Relaxed crystal structures

MnSc4S7 (Cm), relaxed in r2SCAN:
{"group": "Cm", "cell": {"a": 11.981, "b": 3.585, "c": 11.01, "beta": 104.3}, "sites": [["Sc", "2a", 0, 0, 0], ["Sc", "2a", 0.1116, 0, 0.4313], ["Sc", "2a", 0.3051, 0, 0.199], ["Sc", "2a", 0.6945, 0, 0.8078], ["Mn", "2a", 0.883, 0, 0.5831], ["S", "2a", 0.038, 0, 0.7857], ["S", "2a", 0.2571, 0, 0.6498], ["S", "2a", 0.3417, 0, 0.9534], ["S", "2a", 0.4939, 0, 0.4979], ["S", "2a", 0.6582, 0, 0.0543], ["S", "2a", 0.7386, 0, 0.3588], ["S", "2a", 0.96, 0, 0.2165]]}

Y4MnTe7 (Cm), relaxed in r2SCAN:
{"group": "Cm", "cell": {"a": 14.166, "b": 4.237, "c": 12.988, "beta": 105.63}, "sites": [["Y", "2a", 0, 0, 0], ["Y", "2a", 0.1281, 0, 0.4368], ["Y", "2a", 0.3058, 0, 0.1938], ["Y", "2a", 0.694, 0, 0.7862], ["Mn", "2a", 0.8966, 0, 0.5809], ["Te", "2a", 0.0372, 0, 0.7822], ["Te", "2a", 0.2827, 0, 0.6501], ["Te", "2a", 0.3381, 0, 0.9507], ["Te", "2a", 0.5242, 0, 0.531], ["Te", "2a", 0.6619, 0, 0.0521], ["Te", "2a", 0.7598, 0, 0.3652], ["Te", "2a", 0.9692, 0, 0.2227]]}

MnSc4Se7 (Cm), relaxed in r2SCAN:
{"group": "Cm", "cell": {"a": 12.57, "b": 3.749, "c": 11.572, "beta": 104.24}, "sites": [["Sc", "2a", 0, 0, 0], ["Sc", "2a", 0.1115, 0, 0.4314], ["Sc", "2a", 0.3049, 0, 0.199], ["Sc", "2a", 0.6949, 0, 0.8091], ["Mn", "2a", 0.8818, 0, 0.5825], ["Se", "2a", 0.0369, 0, 0.7853], ["Se", "2a", 0.2566, 0, 0.6502], ["Se", "2a", 0.3412, 0, 0.9549], ["Se", "2a", 0.4929, 0, 0.4972], ["Se", "2a", 0.6584, 0, 0.0538], ["Se", "2a", 0.7391, 0, 0.3594], ["Se", "2a", 0.9609, 0, 0.2166]]}

Y4MnSe7 (Cm), relaxed in r2SCAN:
{"group": "Cm", "cell": {"a": 13.115, "b": 3.961, "c": 12.027, "beta": 105.29}, "sites": [["Y", "2a", 0, 0, 0], ["Y", "2a", 0.1216, 0, 0.4382], ["Y", "2a", 0.3067, 0, 0.1986], ["Y", "2a", 0.6928, 0, 0.7927], ["Mn", "2a", 0.8914, 0, 0.5832], ["Se", "2a", 0.0366, 0, 0.7825], ["Se", "2a", 0.276, 0, 0.6517], ["Se", "2a", 0.3388, 0, 0.9523], ["Se", "2a", 0.5122, 0, 0.5231], ["Se", "2a", 0.6608, 0, 0.0563], ["Se", "2a", 0.7524, 0, 0.366], ["Se", "2a", 0.9663, 0, 0.2222]]}

LiScS2 (R-3m), relaxed in r2SCAN:
{"group": "R-3m", "cell": {"a": 3.691, "c": 18.228}, "sites": [["Sc", "3a", 0, 0, 0], ["Li", "3b", 0, 0, 0.5], ["S", "6c", 0, 0, 0.2534]]}
